Relaxed structures from a DFT study of Pb on Si's site at the stacking fault (4,1) on (0001) in SiC (P63mc); 4H polytype

They can include metastable forms, forms that only their symmetry keeps from distorting, and reference structures, such as a clean host or a free molecule. Many lattices were held, and may come from another functional. Learned potentials proposed many of the starting structures, and made any amorphous part.

A periodic cell with the fault and a point defect at one site (108 C, 1 Pb and 107 Si atoms), relaxed in r2SCAN:
216
Lattice="9.2277 -5.3276 0 0 10.6552 0 0 0 22.6585" pbc="T T T"
C 3.076 -0.244 1.806
C 1.327 2.785 1.806
C 4.826 2.786 1.806
C 7.652 -2.654 1.89
C 0.01 0.005 1.887
C 6.143 0.005 1.887
C 9.2 0.027 1.89
C 7.728 2.674 1.89
C 3.076 5.316 1.887
C 6.18 5.355 1.89
C 1.528 7.953 1.89
C 4.624 7.954 1.89
Si 6.152 -3.552 2.52
Si 9.173 -3.541 2.511
Si 4.632 -0.941 2.511
Si 7.681 -0.883 2.515
Pb 3.077 1.776 2.541
Si 6.208 1.787 2.511
Si 7.699 4.445 2.515
Si 1.501 4.481 2.511
Si 4.652 4.482 2.511
Si 0 7.103 2.52
Si 3.076 7.093 2.515
Si 1.521 9.714 2.511
C 6.152 -3.552 4.41
C 1.539 -0.887 4.408
C 4.613 -0.887 4.408
C 7.689 -0.887 4.407
C 0.002 1.776 4.408
C 6.15 1.776 4.408
C 1.539 4.438 4.408
C 4.613 4.438 4.408
C 7.691 4.44 4.407
C 0 7.103 4.41
C 3.076 7.102 4.407
C 3.076 1.776 4.688
Si 7.689 -4.44 5.043
Si 3.076 -1.777 5.043
Si 6.152 -1.777 5.043
Si 7.691 0.888 5.043
Si 0 3.552 5.044
Si 6.153 3.552 5.043
Si 1.537 6.216 5.043
Si 4.615 6.216 5.043
Si 0 8.878 5.043
Si 1.514 0.874 5.102
Si 4.638 0.874 5.102
Si 3.076 3.579 5.102
C 3.076 -1.774 6.94
C 6.154 -1.778 6.937
C 7.692 0.887 6.937
C 9.226 3.55 6.937
C 0.002 3.55 6.94
C 6.15 3.55 6.94
C 1.538 6.218 6.937
C 4.615 6.218 6.937
C 7.688 6.215 6.937
C 1.518 0.876 6.98
C 4.634 0.876 6.98
C 3.076 3.575 6.98
Si 6.152 -3.552 7.562
Si 9.219 -3.552 7.578
Si 4.619 -0.896 7.578
Si 7.691 -0.889 7.562
Si 3.076 1.776 7.57
Si 6.161 1.775 7.578
Si 1.534 4.447 7.578
Si 4.619 4.447 7.577
Si 7.689 4.439 7.562
Si 0 7.103 7.562
Si 3.076 7.104 7.562
Si 1.533 9.759 7.578
C 6.152 -3.552 9.449
C 7.689 -0.887 9.449
C 7.691 4.44 9.449
C 0 7.103 9.449
C 3.076 7.102 9.449
C 9.223 -3.549 9.459
C 4.614 -0.894 9.459
C 3.076 1.776 9.456
C 6.157 1.778 9.459
C 1.534 4.442 9.459
C 4.619 4.442 9.459
C 1.538 9.762 9.459
Si 7.687 -2.662 10.079
Si 0 0 10.078
Si 3.076 -0.002 10.079
Si 6.152 0 10.078
Si 9.225 0.001 10.079
Si 1.537 2.664 10.079
Si 4.615 2.664 10.079
Si 7.693 2.666 10.079
Si 3.076 5.328 10.078
Si 6.155 5.329 10.079
Si 1.538 7.988 10.079
Si 4.614 7.988 10.079
C 7.688 -2.663 11.964
C 0 0 11.963
C 3.076 -0.001 11.964
C 6.152 0 11.963
C 9.226 0.001 11.964
C 1.538 2.664 11.964
C 4.615 2.664 11.964
C 7.692 2.665 11.964
C 3.076 5.327 11.963
C 6.154 5.328 11.964
C 1.538 7.989 11.964
C 4.614 7.989 11.964
Si 7.691 -4.439 12.587
Si 3.076 -1.777 12.586
Si 6.151 -1.776 12.587
Si 1.538 0.888 12.587
Si 4.614 0.888 12.587
Si 7.689 0.889 12.587
Si 0 3.552 12.586
Si 3.076 3.551 12.587
Si 6.153 3.552 12.586
Si 1.538 6.214 12.587
Si 4.615 6.214 12.587
Si 0.001 8.879 12.587
C 7.691 -4.44 14.471
C 3.076 -1.776 14.471
C 6.151 -1.776 14.471
C 1.539 0.888 14.472
C 4.614 0.888 14.472
C 7.689 0.888 14.471
C 0.001 3.551 14.471
C 3.076 3.551 14.472
C 6.152 3.551 14.471
C 1.538 6.215 14.471
C 4.614 6.214 14.471
C 0.001 8.879 14.471
Si 6.152 -3.552 15.098
Si 1.538 -0.888 15.101
Si 4.614 -0.888 15.101
Si 7.69 -0.888 15.098
Si 0.001 1.776 15.101
Si 3.076 1.776 15.101
Si 6.152 1.775 15.101
Si 1.538 4.439 15.101
Si 4.614 4.439 15.101
Si 7.69 4.439 15.098
Si 0 7.103 15.098
Si 3.076 7.103 15.099
C 6.152 -3.552 16.986
C 1.538 -0.888 16.991
C 4.615 -0.888 16.991
C 7.691 -0.889 16.987
C 0.001 1.775 16.991
C 3.076 1.775 16.991
C 6.152 1.775 16.991
C 1.539 4.439 16.991
C 4.614 4.439 16.991
C 7.689 4.439 16.987
C 0 7.103 16.986
C 3.076 7.104 16.987
Si 3.076 -1.777 17.617
Si 6.154 -1.777 17.614
Si 1.539 0.888 17.62
Si 4.613 0.888 17.62
Si 7.692 0.886 17.614
Si 0 3.552 17.617
Si 3.076 3.55 17.62
Si 6.153 3.551 17.617
Si 9.226 3.551 17.614
Si 1.539 6.218 17.614
Si 4.614 6.217 17.614
Si 7.688 6.214 17.614
C 3.076 -1.776 19.507
C 6.157 -1.778 19.503
C 1.539 0.888 19.513
C 4.614 0.887 19.513
C 7.694 0.884 19.502
C 9.223 3.55 19.503
C 0.001 3.551 19.507
C 3.076 3.551 19.513
C 6.152 3.551 19.507
C 1.539 6.22 19.502
C 4.613 6.22 19.502
C 7.686 6.212 19.503
Si 6.152 -3.552 20.129
Si 9.221 -3.556 20.124
Si 4.621 -0.893 20.124
Si 7.692 -0.889 20.132
Si 3.077 1.776 20.145
Si 6.16 1.772 20.124
Si 1.537 4.448 20.124
Si 4.615 4.448 20.124
Si 7.688 4.438 20.132
Si 0.001 7.103 20.129
Si 3.076 7.105 20.132
Si 1.532 9.762 20.124
C 6.152 -3.552 22.014
C 9.212 -3.557 22.001
C 4.627 -0.9 22.001
C 7.69 -0.888 22.021
C 3.076 1.776 22.05
C 6.169 1.771 22.001
C 7.69 4.439 22.021
C 1.535 4.456 22.001
C 4.618 4.456 22.001
C 0.001 7.103 22.013
C 3.076 7.103 22.021
C 1.526 9.755 22.001
Si 0.002 0 22.646
Si 3.076 -0.045 22.616
Si 6.151 0 22.646
Si 1.499 2.686 22.616
Si 4.653 2.686 22.615
Si 3.076 5.326 22.646
Si 7.681 -2.663 22.651
Si 9.223 0.007 22.651
Si 7.699 2.665 22.651
Si 6.158 5.334 22.651
Si 1.535 7.983 22.651
Si 4.618 7.983 22.651

A periodic cell with the fault and a point defect at one site (108 C, 1 Pb and 107 Si atoms), relaxed in r2SCAN:
216
Lattice="9.2277 -5.3276 0 0 10.6552 0 0 0 22.6585" pbc="T T T"
Si 4.627 -2.672 -0.001
Pb 0 -0.001 0.005
Si 6.152 -0.001 -0.002
Si 4.601 2.656 -0.001
Si 0 5.342 -0.001
Si 3.076 5.327 -0.002
C 4.618 -2.666 1.895
C 7.696 -2.663 1.894
C 3.075 -0.006 1.894
C 6.152 -0.001 1.897
C 1.533 2.664 1.894
C 4.611 2.661 1.895
C 7.687 2.667 1.894
C 0.001 5.331 1.895
C 3.077 5.327 1.897
C 6.154 5.322 1.894
C 1.542 7.995 1.894
C 0 -0.001 2.161
Si 6.156 -3.554 2.519
Si 4.617 -0.892 2.524
Si 7.692 -0.885 2.524
Si 3.073 1.773 2.518
Si 6.149 1.775 2.524
Si 1.537 4.443 2.524
Si 4.612 4.436 2.524
Si 0.001 7.107 2.519
Si 3.08 7.103 2.524
Si 1.561 -0.902 2.583
Si 0.001 1.802 2.583
Si 7.668 4.426 2.583
C 6.155 -3.554 4.409
C 4.616 -0.891 4.412
C 7.692 -0.885 4.412
C 3.074 1.774 4.409
C 6.149 1.775 4.412
C 1.537 4.442 4.412
C 4.612 4.436 4.412
C 0.001 7.106 4.409
C 3.08 7.102 4.412
C 1.557 -0.899 4.454
C 0 1.797 4.454
C 7.672 4.428 4.454
Si 6.155 -1.777 5.042
Si 4.613 0.885 5.042
Si 7.689 0.89 5.042
Si 3.073 3.551 5.042
Si 1.54 6.218 5.042
Si 4.616 6.212 5.042
Si 7.688 -4.439 5.058
Si 3.088 -1.783 5.062
Si 1.541 0.889 5.058
Si 6.14 3.544 5.062
Si 0.001 3.565 5.062
Si 0 8.876 5.058
C 7.689 -4.439 6.945
C 3.083 -1.78 6.948
C 6.154 -1.776 6.936
C 1.539 0.888 6.945
C 4.613 0.886 6.936
C 7.689 0.889 6.936
C 6.145 3.547 6.949
C 0 3.56 6.949
C 3.074 3.551 6.935
C 1.539 6.217 6.936
C 4.615 6.213 6.936
C 0 8.878 6.945
Si 6.151 -3.552 7.562
Si 1.541 -0.89 7.564
Si 4.617 -0.889 7.563
Si 7.689 -0.885 7.564
Si 0 1.778 7.564
Si 3.077 1.776 7.562
Si 6.15 1.773 7.564
Si 1.539 4.442 7.563
Si 4.611 4.439 7.563
Si 7.687 4.438 7.564
Si 0 7.102 7.562
Si 3.078 7.101 7.564
C 6.151 -3.551 9.447
C 1.538 -0.888 9.448
C 4.615 -0.887 9.448
C 7.688 -0.887 9.448
C 0 1.776 9.448
C 3.076 1.776 9.447
C 6.151 1.774 9.448
C 1.539 4.44 9.448
C 4.612 4.44 9.448
C 7.689 4.439 9.448
C 0 7.102 9.447
C 3.076 7.102 9.448
Si 4.613 -2.664 10.072
Si 7.689 -2.664 10.072
Si 0 0 10.072
Si 3.076 0 10.072
Si 6.152 0 10.074
Si 1.538 2.664 10.072
Si 4.614 2.664 10.072
Si 7.689 2.663 10.072
Si 0 5.327 10.072
Si 3.076 5.327 10.074
Si 6.151 5.328 10.072
Si 1.538 7.991 10.072
C 4.613 -2.663 11.957
C 7.689 -2.664 11.957
C -0.001 0 11.958
C 3.075 0 11.957
C 6.151 0 11.959
C 1.537 2.664 11.957
C 4.614 2.664 11.957
C 7.689 2.664 11.957
C -0.001 5.327 11.957
C 3.075 5.328 11.959
C 6.151 5.328 11.957
C 1.537 7.992 11.957
Si 7.689 -4.44 12.582
Si 3.075 -1.776 12.581
Si 6.151 -1.776 12.58
Si 1.537 0.888 12.582
Si 4.613 0.888 12.58
Si 7.69 0.888 12.58
Si -0.001 3.552 12.581
Si 3.075 3.551 12.58
Si 6.151 3.552 12.581
Si 1.537 6.216 12.58
Si 4.614 6.216 12.58
Si -0.001 8.88 12.582
C 7.689 -4.44 14.468
C 3.076 -1.776 14.467
C 6.152 -1.777 14.464
C 1.537 0.888 14.468
C 4.612 0.888 14.464
C 7.69 0.889 14.464
C -0.001 3.552 14.467
C 3.075 3.551 14.464
C 6.151 3.552 14.467
C 1.537 6.217 14.464
C 4.614 6.216 14.464
C -0.001 8.88 14.468
Si 6.151 -3.552 15.096
Si 1.538 -0.888 15.097
Si 4.616 -0.887 15.092
Si 7.688 -0.886 15.092
Si -0.001 1.776 15.096
Si 3.075 1.776 15.096
Si 6.15 1.774 15.092
Si 1.539 4.442 15.092
Si 4.611 4.44 15.092
Si 7.689 4.44 15.097
Si 0 7.104 15.096
Si 3.076 7.101 15.092
C 6.152 -3.552 16.987
C 1.54 -0.89 16.988
C 4.619 -0.888 16.98
C 7.687 -0.883 16.98
C 0 1.779 16.988
C 3.075 1.776 16.987
C 6.149 1.771 16.98
C 1.541 4.444 16.98
C 4.608 4.44 16.98
C 7.687 4.438 16.988
C 0 7.104 16.987
C 3.078 7.098 16.98
Si 7.689 -4.439 17.615
Si 3.088 -1.783 17.6
Si 6.155 -1.776 17.615
Si 1.538 0.888 17.615
Si 4.612 0.885 17.615
Si 7.688 0.891 17.615
Si 6.139 3.544 17.6
Si 0 3.566 17.6
Si 3.072 3.552 17.615
Si 1.539 6.219 17.615
Si 4.615 6.212 17.615
Si 0 8.879 17.615
C 7.692 -4.441 19.511
C 3.104 -1.792 19.476
C 6.161 -1.778 19.508
C 1.536 0.886 19.511
C 4.608 0.88 19.508
C 7.687 0.896 19.508
C 3.067 3.55 19.508
C 6.124 3.535 19.476
C 0 3.584 19.476
C 1.541 6.224 19.508
C 4.62 6.208 19.508
C 0 8.881 19.511
Si 6.156 -3.555 20.137
Si 1.576 -0.91 20.093
Si 4.624 -0.896 20.131
Si 7.691 -0.876 20.131
Si 0 1.819 20.093
Si 3.072 1.773 20.137
Si 6.14 1.77 20.131
Si 4.604 4.432 20.131
Si 7.652 4.417 20.093
Si 1.537 4.452 20.131
Si 0 7.108 20.137
Si 3.087 7.098 20.131
C 1.751 -1.011 21.934
C 0 2.021 21.935
C 7.477 4.316 21.934
C 6.164 -3.559 22.028
C 4.653 -0.903 22.022
C 7.683 -0.848 22.022
C 6.12 1.749 22.022
C 3.064 1.768 22.028
C 4.575 4.425 22.022
C 1.545 4.48 22.022
C 0 7.117 22.028
C 3.108 7.077 22.022
Si 7.678 -2.607 22.651
Si 3.132 -0.018 22.651
Si 7.647 2.624 22.651
Si 1.55 2.72 22.651
Si 6.096 5.309 22.651
Si 1.581 7.952 22.651
